Relaxed surfaces of RbVN2 (Pbca)

Miller indices refer to the conventional cell with roughly a = 5.7 Å, b = 11.4 Å, c = 16.2 Å. A slab's termination, or an adsorbate's site, needn't be the most stable one. Unless it was free, the lattice is the bulk crystal's, which may come from another functional.

A (011) slab (64 N, 32 Rb and 32 V atoms), relaxed in r2SCAN+rVV10 with the first 72 atoms held:
128
Lattice="5.7235 0 0 0 19.9086 0 0 0 35.3372" pbc="T T F"
N 4.124 7.314 12.649
N 1.672 2.357 12.651
N 1.6 12.712 12.71
N 4.051 17.668 12.708
Rb 4.122 4.194 13.239
Rb 1.433 9.176 13.229
Rb 4.463 14.184 13.29
Rb 1.433 19.173 13.289
V 1.305 2.519 14.393
V 4.291 7.508 14.42
V 1.557 12.543 14.491
V 4.291 17.498 14.472
N 5.433 1.778 14.722
N 1.262 4.256 14.821
N 4.051 9.228 14.841
N 0.201 16.847 14.798
N 0.201 6.985 14.928
N 0.291 11.375 14.976
N 3.152 11.988 15.083
N 3.063 16.378 15.131
N 1.19 14.134 15.218
N 4.124 19.107 15.238
N 2.571 1.677 15.336
N 3.063 6.516 15.261
V 1.43 5.865 15.587
V 4.419 10.82 15.568
V 1.43 15.855 15.639
V 4.167 0.935 15.665
Rb 4.294 4.19 16.77
Rb 1.601 9.179 16.768
Rb 4.294 14.187 16.83
Rb 1.261 19.169 16.82
N 4.462 10.651 17.349
N 4.534 1.097 17.408
N 1.19 5.695 17.351
N 1.262 16.049 17.41
Rb 4.463 7.531 17.938
Rb 1.429 12.513 17.928
Rb 1.429 2.602 17.988
Rb 4.122 17.522 17.99
V 1.557 5.857 19.093
V 4.294 10.845 19.12
V 4.294 0.927 19.171
V 1.305 15.881 19.19
N 3.152 5.115 19.422
N 2.661 0.276 19.497
N 1.6 7.594 19.52
N 4.534 12.566 19.54
N 2.661 10.323 19.627
N 2.571 14.713 19.675
N 5.433 15.326 19.782
N 5.523 19.715 19.83
N 4.462 2.536 19.937
N 1.672 17.472 19.917
N 0.291 5.014 20.036
N 5.523 9.854 19.96
V 1.432 9.202 20.287
V 4.167 14.157 20.267
V 1.432 19.193 20.338
V 4.419 4.272 20.365
Rb 1.601 2.598 21.519
Rb 4.291 7.528 21.469
Rb 1.261 12.516 21.468
Rb 4.291 17.525 21.529
N 1.672 9.032 22.05
N 4.124 13.989 22.048
N 4.051 4.435 22.107
N 1.6 19.387 22.109
Rb 4.122 10.869 22.638
Rb 1.433 15.851 22.628
Rb 4.463 0.951 22.689
Rb 1.433 5.939 22.688
N 4.369 4.077 8.126
Rb 1.396 5.442 8.28
Rb 4.393 1.26 8.546
Rb 4.152 10.962 8.749
V 4.274 4.302 9.738
V 1.558 19.165 9.799
N 1.581 0.956 9.941
V 4.374 14.256 9.907
V 1.271 9.211 9.967
N 4.653 6.087 10.139
N 3.127 18.475 10.128
N 2.816 13.556 10.215
N 2.601 3.762 10.333
N 2.44 7.977 10.304
N 5.605 13.121 10.409
N 5.372 8.877 10.468
N 1.782 10.836 10.481
N 5.541 3.232 10.587
N 4.54 15.827 10.6
N 0.271 18.413 10.717
V 1.417 2.615 10.867
V 4.145 7.535 10.869
V 1.508 12.547 10.963
V 4.422 17.598 11.013
Rb 1.6 15.874 11.851
Rb 4.306 0.957 12.096
Rb 1.236 5.842 12.071
Rb 4.322 10.911 12.248
V 1.199 9.075 23.808
V 4.28 4.227 23.924
V 4.237 14.147 23.872
V 1.559 19.169 23.891
N 5.336 8.367 24.027
N 0.161 3.574 24.264
N 1.174 10.766 24.334
N 0.34 17.827 24.332
N 3.083 3.018 24.409
N 0.052 13.547 24.409
N 3.281 18.734 24.407
N 3.004 13.148 24.548
N 3.934 15.912 24.485
N 1.071 0.711 24.619
N 2.405 8.17 24.739
N 4.106 5.755 24.808
V 4.44 17.527 24.85
V 1.448 2.512 25.027
V 1.383 12.401 25.045
V 4.083 7.576 25.145
Rb 1.521 15.341 26.2
Rb 1.154 5.646 26.286
Rb 4.281 11.187 26.284
Rb 4.33 1.83 26.712
N 1.421 2.726 26.662
N 4.405 7.983 26.734
N 1.341 12.262 26.697
Rb 1.382 9.246 27.181

A (011) slab (64 N, 32 Rb and 32 V atoms), relaxed in r2SCAN+rVV10 with the first 72 atoms held:
128
Lattice="5.7235 0 0 0 19.9086 0 0 0 35.3372" pbc="T T F"
N 4.124 7.314 12.649
N 1.672 2.357 12.651
N 1.6 12.712 12.71
N 4.051 17.668 12.708
Rb 4.122 4.194 13.239
Rb 1.433 9.176 13.229
Rb 4.463 14.184 13.29
Rb 1.433 19.173 13.289
V 1.305 2.519 14.393
V 4.291 7.508 14.42
V 1.557 12.543 14.491
V 4.291 17.498 14.472
N 5.433 1.778 14.722
N 1.262 4.256 14.821
N 4.051 9.228 14.841
N 0.201 16.847 14.798
N 0.201 6.985 14.928
N 0.291 11.375 14.976
N 3.152 11.988 15.083
N 3.063 16.378 15.131
N 1.19 14.134 15.218
N 4.124 19.107 15.238
N 2.571 1.677 15.336
N 3.063 6.516 15.261
V 1.43 5.865 15.587
V 4.419 10.82 15.568
V 1.43 15.855 15.639
V 4.167 0.935 15.665
Rb 4.294 4.19 16.77
Rb 1.601 9.179 16.768
Rb 4.294 14.187 16.83
Rb 1.261 19.169 16.82
N 4.462 10.651 17.349
N 4.534 1.097 17.408
N 1.19 5.695 17.351
N 1.262 16.049 17.41
Rb 4.463 7.531 17.938
Rb 1.429 12.513 17.928
Rb 1.429 2.602 17.988
Rb 4.122 17.522 17.99
V 1.557 5.857 19.093
V 4.294 10.845 19.12
V 4.294 0.927 19.171
V 1.305 15.881 19.19
N 3.152 5.115 19.422
N 2.661 0.276 19.497
N 1.6 7.594 19.52
N 4.534 12.566 19.54
N 2.661 10.323 19.627
N 2.571 14.713 19.675
N 5.433 15.326 19.782
N 5.523 19.715 19.83
N 4.462 2.536 19.937
N 1.672 17.472 19.917
N 0.291 5.014 20.036
N 5.523 9.854 19.96
V 1.432 9.202 20.287
V 4.167 14.157 20.267
V 1.432 19.193 20.338
V 4.419 4.272 20.365
Rb 1.601 2.598 21.519
Rb 4.291 7.528 21.469
Rb 1.261 12.516 21.468
Rb 4.291 17.525 21.529
N 1.672 9.032 22.05
N 4.124 13.989 22.048
N 4.051 4.435 22.107
N 1.6 19.387 22.109
Rb 4.122 10.869 22.638
Rb 1.433 15.851 22.628
Rb 4.463 0.951 22.689
Rb 1.433 5.939 22.688
N 4.36 4.081 8.127
Rb 1.397 5.44 8.28
Rb 4.399 1.261 8.542
Rb 4.161 10.964 8.756
V 4.277 4.304 9.74
V 1.554 19.173 9.797
N 1.604 0.965 9.938
V 4.379 14.26 9.908
V 1.277 9.212 9.97
N 4.662 6.089 10.14
N 3.109 18.453 10.129
N 2.818 13.564 10.218
N 2.605 3.772 10.344
N 2.448 7.977 10.301
N 5.608 13.121 10.404
N 5.377 8.879 10.471
N 1.789 10.842 10.472
N 5.546 3.231 10.579
N 4.556 15.83 10.599
N 0.251 18.441 10.71
V 1.423 2.618 10.866
V 4.151 7.535 10.869
V 1.512 12.551 10.961
V 4.418 17.6 11.011
Rb 1.601 15.883 11.844
Rb 4.306 0.96 12.094
Rb 1.24 5.844 12.072
Rb 4.323 10.913 12.248
V 1.193 9.075 23.807
V 4.291 4.235 23.922
V 4.245 14.15 23.87
V 1.567 19.173 23.893
N 5.294 8.43 24.014
N 0.174 3.582 24.245
N 1.21 10.762 24.344
N 0.35 17.834 24.339
N 3.089 3.039 24.425
N 0.066 13.551 24.396
N 3.289 18.746 24.415
N 3.942 15.918 24.473
N 1.079 0.722 24.611
N 3.013 13.158 24.555
N 2.366 8.134 24.742
N 4.136 5.778 24.79
V 4.447 17.532 24.849
V 1.45 2.522 25.025
V 1.393 12.407 25.042
V 4.071 7.596 25.127
Rb 1.528 15.355 26.193
Rb 1.147 5.647 26.293
Rb 4.289 11.197 26.282
Rb 4.328 1.743 26.665
N 1.405 2.726 26.661
N 4.398 8.011 26.717
N 1.339 12.269 26.695
Rb 1.389 9.257 27.18

A (113) slab (96 N, 48 Rb and 48 V atoms), relaxed in r2SCAN+rVV10 with the first 74 atoms held:
192
Lattice="12.8706 0 0 -5.2348 22.3604 0 0 0 27.1667" pbc="T T F"
Rb 4.56 3.963 11.491
N 9.897 5.168 11.514
Rb 1.877 15.165 11.467
Rb 0.496 20.655 11.588
N 6.997 16.601 11.671
N 8.418 10.49 11.774
Rb 2.049 6.436 11.858
N 5.518 21.923 11.932
Rb 3.22 0.768 11.954
Rb 0.669 11.926 11.978
Rb -0.776 17.425 12.059
N -0.033 1.572 12.242
V 0.782 3.161 12.358
V -0.608 8.678 12.425
N -3.248 15.548 12.358
V -3.281 19.877 12.405
N -4.601 21.086 12.39
N 3.785 13.07 12.543
V -2.055 14.222 12.483
N 6.144 1.214 12.62
N -1.7 10.077 12.634
N -0.412 4.45 12.696
N 5.18 7.431 12.694
N 2.706 18.562 12.746
V 7.038 22.322 12.785
V 10.99 5.452 12.9
N -2.909 12.712 12.921
V 8.317 16.652 12.879
N -1.434 7.183 12.956
V 9.65 10.95 12.987
N -3.908 18.315 13.007
Rb 5.81 19.102 13.227
Rb 7.038 13.4 13.33
Rb 9.721 2.198 13.354
N 0.861 8.935 13.415
Rb 8.333 7.693 13.469
N -1.975 20.457 13.479
N 1.975 3.108 13.688
Rb 4.538 15.872 13.698
Rb 5.833 10.165 13.837
N -0.861 14.63 13.752
Rb 3.149 21.367 13.813
Rb 7.06 4.463 13.94
N 3.908 5.25 14.159
N 2.909 10.854 14.246
V 3.22 12.615 14.18
N 1.434 16.382 14.211
V 4.554 6.914 14.287
V 1.88 18.113 14.267
V 5.833 1.243 14.382
N 10.164 5.003 14.421
N 1.7 13.488 14.533
N 7.69 16.134 14.472
N 0.412 19.115 14.47
N 6.726 22.352 14.547
N 9.085 10.495 14.623
V 2.055 9.343 14.684
V 0.608 14.887 14.742
N 4.601 2.479 14.777
V 3.281 3.688 14.762
N 3.248 8.017 14.809
V -0.782 20.404 14.809
N 0.033 21.993 14.925
Rb 0.776 6.14 15.108
Rb 2.015 0.437 15.213
N 7.352 1.642 15.235
Rb -0.669 11.64 15.189
Rb -2.049 17.129 15.309
N 4.452 13.075 15.393
N 5.873 6.964 15.495
Rb -0.496 2.91 15.579
Rb -1.877 8.4 15.699
N 2.973 18.397 15.653
Rb -4.56 19.602 15.675
Rb 4.844 10.337 8.23
Rb 3.48 15.593 8.265
N -3.496 19.928 8.299
Rb 6.08 4.199 8.39
Rb 2.013 21.284 8.377
N 0.426 3.181 8.452
N 3.344 2.636 8.601
N 0.787 13.941 8.593
N -0.532 19.359 8.587
V 4.228 1.164 8.692
N 1.995 5.599 8.737
V 3.143 6.834 8.752
V 1.622 12.377 8.76
V 0.209 17.87 8.847
N 6.403 16.43 8.896
N 8.8 4.967 8.985
N 2.435 8.477 9.037
N 7.811 10.823 9.044
N 0.681 10.858 9.019
Rb 6.396 19.368 8.99
V 1.839 3.691 9.086
N 5.14 21.98 9.063
V 0.804 9.114 9.222
N -0.837 16.417 9.169
V -2.152 20.278 9.154
N -1.901 22.147 9.175
Rb 0.453 0.328 9.304
V -0.653 14.684 9.327
Rb 8.897 7.918 9.406
Rb -0.936 5.588 9.511
N 5.718 1.358 9.613
Rb 10.491 2.453 9.568
Rb 7.809 13.729 9.613
Rb -3.691 17.248 9.559
N 3.039 12.48 9.682
Rb -2.228 11.224 9.834
N 4.393 6.524 9.882
N 1.543 17.953 9.93
N 6.26 8.84 10.392
V 5.764 16.216 10.406
N 3.663 19.994 10.449
V 7.108 10.485 10.504
N 5.147 14.453 10.47
V 4.409 21.691 10.523
V 8.377 4.864 10.582
N -0.031 8.584 10.628
N 8.233 0.497 10.726
N 4.273 17.261 10.653
N -1.165 14.019 10.843
N -2.479 19.681 10.826
N 1.677 3.549 10.876
N 7.106 6.188 10.945
N 5.749 11.728 10.86
V 4.484 12.927 10.893
V 6.929 1.593 11.016
N 7.575 3.237 10.978
V 5.762 7.264 10.985
V 3.06 18.461 10.965
Rb 3.444 9.721 11.511
Rb 9.427 13.844 15.656
V 9.81 5.104 16.201
V 7.109 16.301 16.182
N 5.765 17.378 16.221
N 5.296 20.328 16.189
V 5.941 21.972 16.151
N 2.479 3.884 16.341
N 1.165 9.546 16.324
V 8.387 10.638 16.274
N 7.121 11.837 16.306
N -1.677 20.016 16.291
N 9.873 0.707 16.441
N 8.598 6.304 16.514
N 0.031 14.981 16.539
V 8.462 1.874 16.644
V 4.494 18.701 16.584
N 9.208 3.572 16.717
N 7.723 9.112 16.696
V 5.763 13.081 16.662
V 7.106 7.349 16.761
N 6.611 14.725 16.775
N 11.328 5.612 17.236
Rb 2.228 12.341 17.333
N 8.477 17.041 17.285
N 9.831 11.085 17.485
Rb 3.691 6.317 17.608
Rb 5.062 9.836 17.553
Rb 2.379 21.112 17.598
N 7.153 22.207 17.554
Rb 0.936 17.977 17.655
V 0.653 8.881 17.84
Rb 3.973 15.648 17.761
Rb 4.782 0.876 17.862
V -0.804 14.451 17.945
N 1.901 1.418 17.992
V 2.152 3.287 18.013
N 0.837 7.148 17.998
N 7.731 1.585 18.103
N -0.681 12.707 18.147
N 5.059 12.742 18.123
N -2.435 15.088 18.13
V -1.839 19.874 18.081
Rb 6.474 4.197 18.177
N 4.071 18.598 18.182
V -0.209 5.695 18.32
N 6.467 7.135 18.271
V -1.622 11.188 18.407
V -3.143 16.731 18.414
N -1.995 17.966 18.43
V 1.007 0.04 18.475
N 0.532 4.206 18.579
N -0.787 9.624 18.574
N -3.344 20.929 18.566
N -0.426 20.384 18.715
Rb 10.858 2.281 18.789
Rb 6.791 19.366 18.777
N 3.496 3.637 18.868
Rb 9.391 7.972 18.901
Rb 8.026 13.228 18.936

A (113) slab (96 N, 48 Rb and 48 V atoms), relaxed in r2SCAN+rVV10 with the first 74 atoms held:
192
Lattice="12.8706 0 0 -5.2348 22.3604 0 0 0 27.1667" pbc="T T F"
Rb 4.56 3.963 11.491
N 9.897 5.168 11.514
Rb 1.877 15.165 11.467
Rb 0.496 20.655 11.588
N 6.997 16.601 11.671
N 8.418 10.49 11.774
Rb 2.049 6.436 11.858
N 5.518 21.923 11.932
Rb 3.22 0.768 11.954
Rb 0.669 11.926 11.978
Rb -0.776 17.425 12.059
N -0.033 1.572 12.242
V 0.782 3.161 12.358
V -0.608 8.678 12.425
N -3.248 15.548 12.358
V -3.281 19.877 12.405
N -4.601 21.086 12.39
N 3.785 13.07 12.543
V -2.055 14.222 12.483
N 6.144 1.214 12.62
N -1.7 10.077 12.634
N -0.412 4.45 12.696
N 5.18 7.431 12.694
N 2.706 18.562 12.746
V 7.038 22.322 12.785
V 10.99 5.452 12.9
N -2.909 12.712 12.921
V 8.317 16.652 12.879
N -1.434 7.183 12.956
V 9.65 10.95 12.987
N -3.908 18.315 13.007
Rb 5.81 19.102 13.227
Rb 7.038 13.4 13.33
Rb 9.721 2.198 13.354
N 0.861 8.935 13.415
Rb 8.333 7.693 13.469
N -1.975 20.457 13.479
N 1.975 3.108 13.688
Rb 4.538 15.872 13.698
Rb 5.833 10.165 13.837
N -0.861 14.63 13.752
Rb 3.149 21.367 13.813
Rb 7.06 4.463 13.94
N 3.908 5.25 14.159
N 2.909 10.854 14.246
V 3.22 12.615 14.18
N 1.434 16.382 14.211
V 4.554 6.914 14.287
V 1.88 18.113 14.267
V 5.833 1.243 14.382
N 10.164 5.003 14.421
N 1.7 13.488 14.533
N 7.69 16.134 14.472
N 0.412 19.115 14.47
N 6.726 22.352 14.547
N 9.085 10.495 14.623
V 2.055 9.343 14.684
V 0.608 14.887 14.742
N 4.601 2.479 14.777
V 3.281 3.688 14.762
N 3.248 8.017 14.809
V -0.782 20.404 14.809
N 0.033 21.993 14.925
Rb 0.776 6.14 15.108
Rb 2.015 0.437 15.213
N 7.352 1.642 15.235
Rb -0.669 11.64 15.189
Rb -2.049 17.129 15.309
N 4.452 13.075 15.393
N 5.873 6.964 15.495
Rb -0.496 2.91 15.579
Rb -1.877 8.4 15.699
N 2.973 18.397 15.653
Rb -4.56 19.602 15.675
Rb 4.873 10.319 8.224
Rb 3.487 15.596 8.268
N -3.495 19.926 8.298
Rb 6.078 4.208 8.39
Rb 2.007 21.277 8.38
N 0.426 3.18 8.456
N 3.342 2.629 8.601
N -0.536 19.348 8.587
V 4.231 1.162 8.689
N 2.001 5.59 8.739
V 1.664 12.364 8.743
N 0.828 13.936 8.675
V 3.14 6.833 8.753
V 0.215 17.862 8.844
N 6.404 16.436 8.896
N 8.801 4.968 8.989
N 2.422 8.47 9.042
N 7.817 10.829 9.046
Rb 6.397 19.369 8.994
V 1.839 3.687 9.089
N 0.696 10.88 9.063
N 5.142 21.986 9.066
V 0.799 9.127 9.237
N -0.827 16.407 9.168
V -2.15 20.273 9.152
N -1.893 22.142 9.171
Rb 0.458 0.324 9.296
V -0.664 14.671 9.32
Rb -0.93 5.603 9.498
Rb 8.944 7.927 9.485
N 5.721 1.36 9.611
Rb 10.509 2.459 9.597
Rb 7.815 13.731 9.627
Rb -3.687 17.244 9.556
N 3.079 12.451 9.667
Rb -2.227 11.227 9.837
N 4.401 6.525 9.874
N 1.546 17.953 9.93
N 6.264 8.839 10.395
V 5.765 16.217 10.406
N 3.663 19.994 10.447
V 7.112 10.485 10.505
N 5.15 14.455 10.47
V 4.407 21.692 10.523
V 8.374 4.864 10.586
N -0.053 8.571 10.626
N 8.233 0.496 10.732
N 4.275 17.263 10.658
N -1.172 14.028 10.839
N -2.48 19.683 10.825
N 1.683 3.548 10.881
N 5.764 11.732 10.876
V 4.496 12.925 10.896
V 6.928 1.594 11.014
N 7.572 3.238 10.98
N 7.11 6.189 10.955
V 5.764 7.264 10.983
V 3.061 18.462 10.964
Rb 3.449 9.727 11.505
Rb 9.422 13.838 15.662
V 9.809 5.103 16.202
V 7.106 16.301 16.184
N 5.76 17.376 16.211
N 5.299 20.327 16.187
V 5.942 21.971 16.152
N 2.48 3.883 16.341
N 1.172 9.537 16.328
V 8.375 10.64 16.271
N 7.106 11.833 16.291
N -1.683 20.017 16.286
N 9.873 0.709 16.434
N 8.595 6.302 16.509
N 0.053 14.994 16.54
V 8.464 1.873 16.644
V 4.496 18.701 16.58
N 9.208 3.571 16.719
N 7.72 9.11 16.697
V 5.758 13.08 16.662
V 7.105 7.348 16.761
N 6.606 14.726 16.772
N 11.325 5.612 17.237
Rb 2.227 12.338 17.33
N 8.47 17.04 17.293
Rb 5.056 9.834 17.54
N 9.791 11.114 17.499
Rb 3.687 6.321 17.61
Rb 2.362 21.106 17.57
N 7.15 22.205 17.556
Rb 3.926 15.638 17.682
Rb 0.93 17.962 17.669
V 0.664 8.894 17.847
Rb 4.777 0.881 17.871
V -0.799 14.438 17.93
N 1.893 1.423 17.996
V 2.15 3.292 18.014
N 0.827 7.158 17.999
N 7.729 1.579 18.101
N -0.696 12.685 18.104
N 5.054 12.736 18.121
N -2.422 15.095 18.125
V -1.839 19.878 18.077
Rb 6.473 4.196 18.173
N 4.07 18.598 18.178
V -0.215 5.703 18.323
N 6.466 7.129 18.271
V -1.664 11.201 18.424
V -3.14 16.732 18.414
N -2.001 17.975 18.428
V 1.004 0.042 18.478
N -0.828 9.63 18.492
N 0.536 4.217 18.58
N -3.342 20.936 18.566
N -0.426 20.385 18.711
Rb 10.863 2.288 18.787
Rb 6.793 19.357 18.777
N 3.495 3.639 18.868
Rb 9.383 7.969 18.899
Rb 7.998 13.246 18.942

A (130) slab (128 N, 64 Rb and 64 V atoms), relaxed in r2SCAN+rVV10 with the first 110 atoms held:
256
Lattice="16.2315 0 0 0 20.6814 0 0 0 29.5653" pbc="T T F"
N 7.897 12.531 12.044
N 10.299 4.358 12.207
N 7.897 2.673 12.368
Rb 1 7.501 12.36
V 5.066 7.495 12.363
Rb 9.116 7.457 12.42
V 13.181 7.462 12.417
N 16.013 12.285 12.412
V 3.05 17.838 12.365
Rb 7.115 17.839 12.358
V 11.166 17.801 12.415
Rb 15.231 17.8 12.422
N 2.183 10.599 12.573
N 16.013 2.427 12.735
N 14.341 0.043 12.765
N 5.933 0.54 12.761
N 11.886 8.545 13.009
N 10.007 10.784 13.034
Rb 3.048 13.713 13.067
Rb 11.163 13.678 13.119
V 7.101 13.766 13.068
N 4.346 18.796 13.142
V 1.014 3.635 13.208
V 15.217 13.699 13.167
N 11.886 19.219 13.233
V 9.13 3.568 13.307
Rb 13.184 3.62 13.308
Rb 5.068 3.655 13.256
N 6.225 6.55 13.341
N 4.346 8.789 13.366
N 0.219 14.907 13.64
N 10.299 16.794 13.614
N 1.891 17.291 13.61
N 14.049 6.734 13.802
N 0.219 5.049 13.964
V 11.166 9.838 14.012
Rb 15.231 9.833 14.015
V 3.05 9.871 13.958
Rb 7.115 9.877 13.955
N 8.335 14.661 14.007
Rb 1 20.215 13.954
V 5.066 20.214 13.96
Rb 9.116 20.176 14.017
V 13.181 20.177 14.01
N 5.933 12.975 14.168
N 8.335 4.803 14.331
N 10.007 2.419 14.36
N 2.183 2.915 14.356
N 12.461 10.921 14.604
N 14.341 13.16 14.629
N 3.77 0.491 14.737
V 1.014 16.142 14.663
Rb 5.068 16.089 14.662
Rb 13.184 16.054 14.714
N 12.461 0.914 14.828
V 7.101 6.01 14.803
V 9.13 16.075 14.762
V 15.217 5.944 14.903
Rb 3.048 6.031 14.851
Rb 11.163 5.996 14.904
N 1.891 8.926 14.936
N 3.77 11.165 14.961
N 7.897 17.283 15.235
N 14.049 19.17 15.209
N 6.225 19.667 15.205
N 10.299 9.11 15.397
Rb 7.115 1.909 15.549
V 3.05 1.909 15.555
V 11.166 1.872 15.606
Rb 15.231 1.871 15.612
N 7.897 7.425 15.559
V 5.066 12.247 15.553
Rb 9.116 12.209 15.61
V 13.181 12.214 15.607
Rb 1 12.253 15.55
N 16.013 17.037 15.602
N 2.183 15.351 15.763
N 16.013 7.179 15.926
N 14.341 4.795 15.955
N 5.933 5.291 15.952
N 11.886 13.296 16.199
N 10.007 15.536 16.224
N 4.346 2.867 16.332
Rb 11.163 18.43 16.309
Rb 3.048 18.465 16.257
V 7.101 18.518 16.258
N 11.886 3.29 16.424
V 1.014 8.386 16.398
Rb 5.068 8.407 16.447
V 15.217 18.451 16.357
V 9.13 8.32 16.498
Rb 13.184 8.372 16.499
N 6.225 11.301 16.532
N 4.346 13.541 16.556
N 10.299 0.865 16.804
N 1.891 1.361 16.801
N 0.219 19.659 16.83
N 14.049 11.486 16.993
Rb 1 4.285 17.144
V 3.05 14.623 17.149
Rb 7.115 14.629 17.146
Rb 9.116 4.247 17.207
V 13.181 4.248 17.201
V 5.066 4.285 17.15
N 0.219 9.801 17.154
V 11.166 14.59 17.202
Rb 15.231 14.585 17.205
N 8.335 19.413 17.197
N 5.933 17.727 17.358
N 8.335 9.554 17.521
Rb 12.554 5.931 7.874
N 13.875 8.664 8.335
N 8.536 15.777 8.266
N 14.261 3.762 8.405
Rb 10.979 17.244 8.416
V 7.418 16.943 8.476
V 15.554 17.435 8.592
N 14.88 8.141 8.685
Rb 0.744 2.752 9.013
N 8.178 18.436 8.977
Rb 9.224 2.328 9.135
Rb 15.395 13.065 9.117
Rb 7.295 13.222 9.062
V 13.241 2.796 9.225
N 0.332 18.661 9.176
N 10.399 20.355 9.245
V 4.166 1.898 9.337
N 2.911 0.563 9.372
N 5.149 10.996 9.507
N 13.197 11.159 9.512
V 3.843 12.343 9.518
V 11.974 12.41 9.5
N 6.077 16.393 9.617
N 3.607 3.481 9.68
N 11.813 3.704 9.725
N 1.938 5.929 9.673
Rb 2.948 8.656 9.655
N 12.576 14.069 9.771
N 14.698 16.463 9.762
N 10.039 5.988 9.885
Rb 11.08 8.858 9.943
N 4.466 13.893 9.925
V 14.608 9.621 10.004
V 6.468 9.748 9.984
Rb 5.16 19.3 10.023
V 1.491 19.985 10.017
V 9.202 19.554 10.059
N 5.714 1.658 10.179
Rb 13.144 19.583 10.17
N 2.226 12.201 10.291
N 0.031 10.302 10.361
Rb 15.375 5.371 10.547
N 10.486 12.051 10.464
N 14.095 1.909 10.572
V 2.93 5.058 10.619
Rb 7.144 5.164 10.644
N 8.118 10.197 10.585
Rb 1.329 15.401 10.623
V 5.124 15.448 10.737
V 13.386 15.475 10.711
N 0.358 0.305 10.842
V 11.127 5.098 10.759
N 8.13 0.134 10.946
Rb 9.363 15.323 10.936
N 5.888 8.459 10.96
N 2.243 18.994 11.221
N 9.988 18.426 11.305
N 12.517 6.243 11.392
N 14.183 8.658 11.355
V 1.034 11.343 11.41
N 12.297 16.668 11.428
V 6.973 1.281 11.536
V 9.146 11.369 11.517
N 3.816 16.448 11.523
N 3.984 6.345 11.623
V 15.243 1.199 11.726
Rb 11.165 1.274 11.797
N 1.867 4.231 11.819
N 14.13 14.596 12.031
N 6.203 14.916 12.034
Rb 3.002 1.324 12.092
Rb 13.259 11.484 12.132
Rb 5.022 11.38 12.153
Rb 2.973 10.602 17.434
Rb 11.209 10.706 17.412
Rb 13.23 0.08 17.473
N 10.029 7.17 17.531
N 2.101 7.49 17.535
N 14.365 17.855 17.746
Rb 5.066 0.13 17.768
V 0.989 0.205 17.839
N 12.248 15.74 17.942
V 9.259 0.124 18.029
N 12.416 5.637 18.042
V 7.085 10.717 18.048
N 3.934 5.417 18.137
V 15.197 10.743 18.155
N 2.048 13.427 18.21
N 3.715 15.843 18.174
N 13.988 3.092 18.345
N 6.243 3.66 18.261
N 8.101 1.27 18.619
Rb 6.868 6.762 18.63
N 10.343 13.627 18.605
N 15.873 1.099 18.723
V 11.108 6.637 18.828
V 5.104 16.987 18.806
V 2.845 6.611 18.855
Rb 14.902 6.685 18.943
Rb 9.088 16.922 18.921
V 13.301 17.028 18.947
N 8.114 11.888 18.98
Rb 0.857 16.715 19.018
N 2.137 20.177 18.993
N 5.746 10.035 19.101
N 16.201 11.784 19.204
N 14.006 9.884 19.274
Rb 3.088 2.503 19.396
N 10.518 20.427 19.386
V 14.741 2.1 19.548
V 7.03 2.531 19.506
Rb 11.072 2.785 19.542
N 11.765 8.193 19.64
V 9.764 12.338 19.581
V 1.624 12.465 19.562
Rb 5.151 13.228 19.622
N 6.192 16.098 19.68
N 1.534 5.623 19.804
N 3.656 8.017 19.795
N 4.418 18.382 19.84
N 10.154 5.693 19.948
Rb 13.283 13.43 19.911
N 14.294 16.156 19.893
N 12.625 18.605 19.886
V 12.389 9.743 20.047
V 4.257 9.675 20.066
N 3.035 10.926 20.053
N 11.082 11.089 20.058
N 13.32 0.841 20.193
V 12.065 20.188 20.228
N 5.832 1.731 20.32
V 2.99 19.29 20.34
N 15.9 3.424 20.389
Rb 0.836 9.021 20.449
Rb 7.008 19.757 20.43
Rb 8.937 8.864 20.503
N 8.053 3.65 20.589
Rb 15.487 19.334 20.552
N 1.352 13.945 20.881
V 0.677 4.651 20.973
Rb 5.252 4.842 21.149
V 8.813 5.143 21.089
N 2.356 13.422 21.23
N 1.971 18.323 21.16
N 7.695 6.309 21.3
Rb 3.678 16.155 21.692
